Relaxed structures from a DFT study of a C dangling bond (backed by three Si) near the interface of SiO2 on the polar faces of 4H-SiC (model 4)

They can include metastable forms and reference structures, such as a clean host or a free molecule. Learned potentials proposed many of the starting structures, and made any amorphous part.

A periodic cell (C184H15O124Si236, charge +1), relaxed in HSE06:
559
Lattice="10.6704 11.089 0 -11.524 11.089 0 -0.2095 -0.4619 25.8273" pbc="T T T"
C -0.882 9.208 0.563
C -1.307 20.297 0.562
C 0.754 3.325 0.723
C -2.217 4.119 0.658
C -3.921 9.957 0.675
C 7.176 9.963 0.667
C -9.88 11.479 0.728
C 1.225 11.474 0.733
C -1.783 12.207 0.73
C 9.307 12.209 0.731
C -4.812 12.999 0.696
C 6.281 13.002 0.704
C 0.341 14.411 0.724
C -2.635 15.202 0.651
C 2.92 5.527 0.78
C -0.045 6.279 0.779
C -3.052 7.027 0.805
C -6.027 7.733 0.842
C 2.186 8.543 0.807
C -8.911 8.559 0.773
C -6.917 10.662 0.76
C 4.183 10.653 0.782
C -7.756 13.66 0.84
C 3.346 13.657 0.848
C -5.592 15.789 0.792
C 5.495 15.799 0.82
C 2.521 16.617 0.793
C -0.464 17.364 0.772
C -3.47 18.111 0.794
C 5.073 7.714 1.184
Si 4.622 5.928 1.332
Si 1.666 6.785 1.344
Si -1.332 7.519 1.325
Si 0.795 9.742 1.324
Si -2.18 10.453 1.263
Si 8.931 10.457 1.268
Si -5.207 11.231 1.266
Si 5.892 11.243 1.277
Si -3.071 13.454 1.306
Si 8.022 13.462 1.311
Si -0.924 15.652 1.349
Si 1.259 17.876 1.32
Si -1.738 18.606 1.32
Si 0.382 20.831 1.324
Si 0.348 1.603 1.358
Si 2.466 3.801 1.366
Si -0.51 4.567 1.354
Si -3.473 5.302 1.39
Si -4.327 8.237 1.393
Si 6.837 8.253 1.41
Si -8.176 11.924 1.391
Si 2.918 11.934 1.403
Si -0.075 12.693 1.359
Si 2.054 14.903 1.373
Si -3.887 16.382 1.376
Si 4.22 17.091 1.378
Si -7.255 8.967 1.532
Si -6.077 14.128 1.523
Si 5.019 14.145 1.536
Si 3.787 9.017 1.602
C 0.366 1.6 3.244
C -0.496 4.559 3.246
C 1.655 6.793 3.243
C -1.334 7.526 3.229
C 0.793 9.725 3.226
C -2.186 10.46 3.187
C 8.915 10.462 3.189
C -5.173 11.218 3.201
C 5.926 11.22 3.21
C -0.062 12.687 3.245
C -3.052 13.438 3.217
C 8.045 13.44 3.221
C -0.918 15.646 3.241
C 1.238 17.881 3.23
C -1.756 18.613 3.224
C 0.37 20.814 3.224
C 2.491 3.817 3.261
C -3.472 5.294 3.276
C 4.658 6.044 3.265
C -4.321 8.259 3.275
C 6.777 8.265 3.301
C -8.167 11.937 3.276
C 2.928 11.94 3.286
C 2.065 14.903 3.268
C -3.892 16.383 3.262
C 4.231 17.106 3.276
C -7.286 8.987 3.362
C 3.802 9.003 3.422
C -6.045 14.155 3.353
C 5.052 14.15 3.367
Si -1.773 12.191 3.847
Si 9.327 12.198 3.85
Si 0.78 3.325 3.878
Si -2.194 4.063 3.884
Si 2.912 5.544 3.87
Si -0.064 6.29 3.863
Si -3.037 7.026 3.883
Si -6.01 7.743 3.924
Si 5.085 7.76 3.949
Si 2.054 8.501 3.916
Si -0.918 9.24 3.86
Si -3.894 9.986 3.856
Si 7.212 10.009 3.866
Si -6.865 10.726 3.903
Si 4.233 10.753 3.929
Si -9.88 11.451 3.875
Si 1.214 11.453 3.881
Si -4.74 12.92 3.891
Si 6.358 12.93 3.9
Si -7.764 13.662 3.918
Si 3.333 13.669 3.926
Si 0.359 14.413 3.878
Si -2.611 15.145 3.878
Si -5.58 15.883 3.909
Si 5.5 15.89 3.924
Si 2.508 16.633 3.875
Si -0.472 17.378 3.855
Si -3.444 18.102 3.884
Si 1.652 19.588 3.894
Si -1.335 20.329 3.86
C -0.058 6.285 5.75
C -0.914 9.244 5.749
C -1.771 12.193 5.744
C 9.327 12.193 5.746
C -0.482 17.373 5.744
C -1.339 20.333 5.747
C 0.788 3.322 5.758
C -2.19 4.056 5.768
C 2.938 5.547 5.751
C -3.04 7.021 5.768
C -6.02 7.755 5.793
C 5.078 7.756 5.804
C 2.069 8.504 5.784
C -3.895 9.986 5.751
C 7.204 9.986 5.756
C -6.871 10.725 5.78
C 4.227 10.731 5.797
C -9.876 11.455 5.759
C 1.22 11.455 5.763
C -4.742 12.928 5.775
C 6.356 12.928 5.783
C -7.746 13.668 5.786
C 3.35 13.669 5.794
C 0.36 14.41 5.759
C -2.617 15.146 5.762
C -5.599 15.896 5.779
C 5.502 15.889 5.794
C 2.506 16.633 5.758
C -3.467 18.111 5.764
C 1.647 19.592 5.771
Si 2.068 2.095 6.398
Si -0.914 2.825 6.403
Si 1.219 5.047 6.378
Si -1.764 5.783 6.393
Si -4.747 6.525 6.416
Si 3.358 7.268 6.404
Si 0.358 8.01 6.398
Si -2.621 8.751 6.389
Si -5.595 9.488 6.411
Si 5.504 9.493 6.421
Si -8.586 10.229 6.396
Si 2.508 10.234 6.406
Si -0.491 10.968 6.389
Si 10.61 10.968 6.388
Si -3.466 11.698 6.408
Si 7.633 11.704 6.414
Si -6.45 12.44 6.417
Si 4.648 12.449 6.429
Si 1.64 13.186 6.402
Si -1.34 13.912 6.401
Si -4.315 14.651 6.409
Si 6.781 14.655 6.418
Si -7.311 15.396 6.392
Si 3.786 15.4 6.399
Si 0.796 16.136 6.38
Si -2.183 16.87 6.389
Si -5.171 17.613 6.418
Si 2.934 18.356 6.398
Si -0.059 19.098 6.39
Si -3.041 19.841 6.39
C -0.058 -0.115 8.277
C 2.074 2.104 8.279
C -0.911 2.822 8.302
C -3.887 3.564 8.311
C 1.226 5.047 8.258
C -1.766 5.781 8.279
C -4.759 6.523 8.296
C 6.34 6.522 8.294
C -7.737 7.265 8.28
C 3.36 7.265 8.282
C 0.364 8.011 8.284
C -2.623 8.749 8.28
C 8.476 8.749 8.279
C -5.596 9.488 8.307
C 5.502 9.489 8.312
C -8.584 10.231 8.283
C 2.512 10.232 8.289
C -0.485 10.975 8.278
C -3.469 11.7 8.302
C 7.63 11.7 8.306
C -6.448 12.436 8.306
C 4.65 12.438 8.315
C 1.646 13.193 8.283
C -1.339 13.911 8.3
C -4.315 14.654 8.302
C -7.305 15.392 8.267
C 3.792 15.392 8.273
C 0.797 16.135 8.261
C -2.193 16.871 8.275
C -0.062 19.099 8.28
Si -1.341 1.097 8.942
Si 0.794 3.334 8.917
Si -2.178 4.061 8.938
Si -5.179 4.793 8.914
Si 2.936 5.527 8.882
Si -0.056 6.271 8.887
Si -3.054 7.017 8.893
Si -6.036 7.763 8.922
Si 5.062 7.763 8.924
Si -9.014 8.501 8.894
Si 2.081 8.502 8.898
Si -0.919 9.255 8.898
Si -3.889 9.981 8.939
Si 7.211 9.981 8.943
Si -6.881 10.711 8.94
Si 4.215 10.714 8.946
Si -9.866 11.471 8.892
Si 1.228 11.472 8.896
Si -1.77 12.186 8.941
Si -4.744 12.931 8.941
Si 6.355 12.933 8.948
Si -7.735 13.671 8.896
Si 3.36 13.674 8.901
Si 0.366 14.425 8.918
Si -2.606 15.15 8.934
Si -5.606 15.881 8.912
Si 2.509 16.618 8.882
Si -0.481 17.361 8.885
Si -3.478 18.106 8.893
Si -1.342 20.343 8.896
C 2.94 5.513 10.743
C 2.512 16.602 10.744
C -1.349 1.093 10.845
C 0.793 3.343 10.81
C -2.173 4.065 10.838
C -5.186 4.786 10.793
C -0.05 6.269 10.755
C -3.06 7.015 10.758
C -6.04 7.765 10.812
C 5.057 7.765 10.812
C -9.014 8.497 10.767
C 2.083 8.497 10.769
C -0.912 9.259 10.771
C -3.887 9.982 10.838
C 7.211 9.982 10.84
C -6.883 10.705 10.843
C 4.214 10.705 10.847
C -9.861 11.484 10.758
C 1.236 11.484 10.761
C -1.776 12.182 10.844
C -4.743 12.934 10.835
C 6.355 12.933 10.84
C -7.731 13.666 10.762
C 3.366 13.666 10.766
C 0.365 14.432 10.81
C -2.601 15.154 10.835
C -5.613 15.875 10.79
C -0.478 17.359 10.753
C -3.486 18.104 10.757
C -1.339 20.348 10.77
Si 1.668 6.749 11.348
Si -1.335 7.514 11.322
Si 1.241 17.839 11.348
Si -1.761 18.603 11.322
Si 0.369 1.608 11.408
Si 2.525 3.787 11.411
Si -3.484 5.289 11.413
Si -6.472 6.027 11.392
Si 4.625 6.027 11.392
Si -4.321 8.253 11.428
Si 6.777 8.253 11.429
Si -10.286 9.758 11.353
Si 0.81 9.758 11.355
Si -8.156 11.971 11.43
Si 2.94 11.971 11.433
Si -0.06 12.698 11.409
Si -6.054 14.148 11.441
Si 5.044 14.149 11.444
Si 2.097 14.877 11.412
Si -3.911 16.378 11.411
Si -2.611 2.347 11.491
Si -0.469 4.585 11.495
Si -7.336 8.977 11.481
Si 3.761 8.976 11.483
Si -2.183 10.447 11.519
Si 8.916 10.447 11.52
Si -5.171 11.21 11.479
Si 5.927 11.21 11.482
Si -3.039 13.436 11.488
Si -0.896 15.674 11.493
C -1.342 7.511 13.136
C -1.769 18.601 13.135
C 1.705 6.694 13.186
C -10.244 9.808 13.192
C 0.853 9.807 13.193
C 1.278 17.783 13.186
C 0.352 1.614 13.262
C 2.643 3.661 13.31
C -3.524 5.275 13.292
C -6.493 6.03 13.259
C 4.604 6.03 13.259
C -4.315 8.245 13.316
C 6.782 8.244 13.316
C -8.117 12.129 13.345
C 2.98 12.128 13.347
C -0.075 12.703 13.262
C 2.216 14.751 13.31
C -3.951 16.364 13.29
C -2.63 2.36 13.411
C -5.173 11.212 13.376
C 5.925 11.212 13.379
C -3.057 13.449 13.408
C -6.215 14.1 13.355
C 4.882 14.099 13.358
C -0.439 4.612 13.494
C -7.362 8.976 13.451
C 3.736 8.976 13.452
C -2.173 10.413 13.54
C 8.924 10.413 13.541
C -0.867 15.701 13.493
Si -2.993 7.015 13.813
C -7.742 13.665 13.769
C 3.354 13.665 13.771
Si -3.419 18.103 13.812
Si -5.279 4.775 13.885
Si 2.938 5.458 13.867
Si 0.008 6.482 13.922
Si -6.007 7.707 13.922
Si 5.091 7.707 13.922
Si 1.905 8.426 13.915
Si -0.741 9.105 13.928
Si -9.851 11.515 13.861
Si 1.246 11.515 13.861
Si -5.706 15.863 13.883
Si 2.511 16.547 13.867
Si -0.419 17.571 13.922
Si 1.478 19.515 13.914
Si -1.167 20.194 13.928
Si -1.313 1.108 13.995
Si 0.866 3.285 13.955
Si -2.226 4.116 14.014
Si -6.907 10.757 13.965
Si 4.19 10.757 13.966
Si -1.74 12.197 13.995
Si -4.791 12.952 14.003
Si 6.307 12.952 14.007
Si 0.439 14.374 13.955
Si -2.653 15.205 14.013
Si -3.96 9.937 14.058
Si 7.137 9.937 14.06
H -7.76 13.68 14.861
H 3.336 13.68 14.863
C 0.389 8.014 15.133
C -0.039 19.104 15.132
O -2.655 6.978 15.422
O -3.082 18.066 15.421
O -5.442 4.896 15.512
O 2.809 5.429 15.497
O -5.732 7.497 15.535
O 5.365 7.496 15.535
O -10.026 11.538 15.507
O 1.071 11.537 15.507
O -5.87 15.984 15.51
O 2.385 16.515 15.497
O -1.039 1.21 15.624
O 0.885 3.017 15.596
O -2.483 4.355 15.636
O -6.854 10.669 15.606
O 4.241 10.668 15.607
O -1.466 12.299 15.625
O -4.603 13.009 15.632
O 6.497 13.007 15.636
O 0.458 14.106 15.596
O -2.911 15.443 15.635
O -4.345 9.857 15.681
O 6.751 9.854 15.683
Si 0.469 1.538 16.164
H 0.392 8.072 16.214
Si 0.043 12.627 16.164
H -0.035 19.162 16.213
Si -2.641 5.748 16.479
Si -5.492 6.2 16.492
Si 5.605 6.199 16.491
Si -3.068 16.835 16.479
Si -5.659 10.206 16.606
Si 5.436 10.204 16.606
Si 2.893 5.485 17.105
Si 2.467 16.574 17.106
Si -4.808 12.929 17.229
Si 6.285 12.926 17.233
O -4.057 6.022 17.276
O -4.484 17.109 17.276
O -1.32 5.746 17.397
O -1.747 16.833 17.397
O 1.44 6.083 17.529
O -6.797 6.256 17.455
O 4.3 6.257 17.454
O 1.013 17.175 17.523
O -5.281 11.438 17.565
O 5.814 11.434 17.567
O -6.01 13.943 17.573
O 5.081 13.938 17.571
O 0.559 1.458 17.752
O -6.244 9.195 17.753
O 4.847 9.193 17.752
O 0.139 12.544 17.751
O 3.195 4.103 17.891
O 2.766 15.192 17.894
Si -0.027 6.21 18.225
O -3.522 13.106 18.211
O 7.566 13.102 18.222
Si -0.452 17.296 18.224
O -0.343 7.769 18.55
Si -7.058 14.517 18.648
Si 4.036 14.514 18.649
O -0.771 18.853 18.555
O -0.597 10.382 19.128
O -1.026 21.469 19.124
Si 0.233 0.872 19.215
Si -0.189 11.963 19.216
Si -6.525 9.614 19.306
Si 4.569 9.611 19.306
O -7.59 10.822 19.469
O 3.506 10.82 19.48
O -7.775 13.375 19.489
O 3.324 13.372 19.493
O -0.385 16.338 19.547
O 0.029 5.258 19.554
Si -0.022 8.952 19.602
Si -0.447 20.041 19.6
O -6.13 15.395 19.67
O 4.968 15.392 19.667
O -0.997 1.757 19.807
O -9.519 9.006 19.75
O 1.577 9.004 19.756
O -1.417 12.854 19.801
Si -3.035 13.045 19.77
Si 8.055 13.039 19.781
O -5.144 9.975 20.008
O 5.949 9.97 20.007
O -9.942 12.03 20.11
O 1.156 12.03 20.116
O 2.236 6.463 20.242
O -7.079 8.36 20.177
O 4.018 8.352 20.172
Si -8.325 12.059 20.19
Si 2.773 12.059 20.199
O 1.817 17.557 20.233
O -3.189 3.355 20.395
O -3.61 14.451 20.382
Si -8.576 8.021 20.614
Si 2.522 8.016 20.614
O -3.583 11.839 20.721
O 7.508 11.832 20.735
Si 1.061 5.462 20.762
Si -5.085 14.973 20.845
Si 0.649 16.549 20.753
Si 6.006 14.975 20.85
O -2.848 9.274 20.954
O 8.242 9.264 20.954
O -0.53 8.482 21.068
Si -4.042 10.336 21.086
Si 7.049 10.326 21.089
O -0.956 19.579 21.069
O 1.771 4.157 21.412
O 1.366 15.25 21.407
O -5.726 13.695 21.594
O 5.36 13.703 21.604
O -2.523 6.749 21.736
O -2.934 17.831 21.737
Si -1.941 8.256 21.797
O -7.886 12.178 21.759
O 3.208 12.178 21.77
Si -2.364 19.344 21.796
O -4.551 5.143 21.86
O -4.964 16.223 21.864
O 0.378 6.189 22.041
O -0.041 17.273 22.028
O -8.956 8.211 22.194
O 2.155 8.206 22.198
Si -6.96 13.259 22.512
Si 4.131 13.263 22.526
O 6.524 10.036 22.608
O -4.558 10.065 22.606
Si -3.616 6.104 22.747
Si -4.015 17.173 22.748
Si 2.426 4.366 22.895
O -7.75 14.607 22.938
Si 1.998 15.466 22.901
Si 1.391 7.025 23.017
O 3.336 14.602 22.964
Si 0.958 18.115 23.015
O 2.596 5.943 23.301
O 2.175 17.043 23.298
O -4.463 7.376 23.38
O 6.669 7.35 23.406
O -1.883 8.554 23.404
O -2.321 19.653 23.402
Si -4.855 8.942 23.738
Si 6.274 8.914 23.748
O -2.88 5.169 23.896
O -6.331 12.647 23.886
O 4.765 12.649 23.897
O -3.275 16.236 23.891
O -6.458 9.03 23.975
O 0.978 1.425 24.132
O -0.982 3.263 24.111
O 1.477 3.912 24.097
O 4.683 8.961 24.052
O -0.032 10.085 24.105
O 0.638 12.525 24.137
O -3.868 13.619 24.066
O 7.223 13.632 24.075
O -1.401 14.289 24.112
O 1.023 15.032 24.089
O -0.444 21.15 24.095
O 0.38 7.504 24.19
O -8.555 10.743 24.169
O 2.55 10.665 24.182
O -0.084 18.559 24.175
Si -0.711 8.686 24.519
Si -1.14 19.766 24.515
Si -2.455 3.734 24.589
Si -2.862 14.796 24.582
Si 0.464 2.844 24.701
Si -10.052 11.093 24.699
Si 1.065 11.084 24.705
Si 0.061 13.925 24.703
Si -7.632 9.622 24.897
Si 3.489 9.575 24.927
Si -5.254 13.351 24.864
Si 5.836 13.369 24.875
O -4.063 9.451 25.063
O 7.073 9.454 25.065
O -8.644 8.333 25.234
O -5.776 14.912 25.232
O 5.315 14.922 25.249
O 2.543 8.246 25.292
H 2.713 5.077 25.516
H -0.244 5.811 25.512
H -3.3 6.559 25.542
H -1.983 11.758 25.459
H 9.109 11.76 25.46
H 2.344 16.165 25.531
H -0.67 16.894 25.505
H -3.715 17.657 25.531
H -6.298 7.281 25.578
H -7.9 13.203 25.575
H 3.204 13.207 25.583
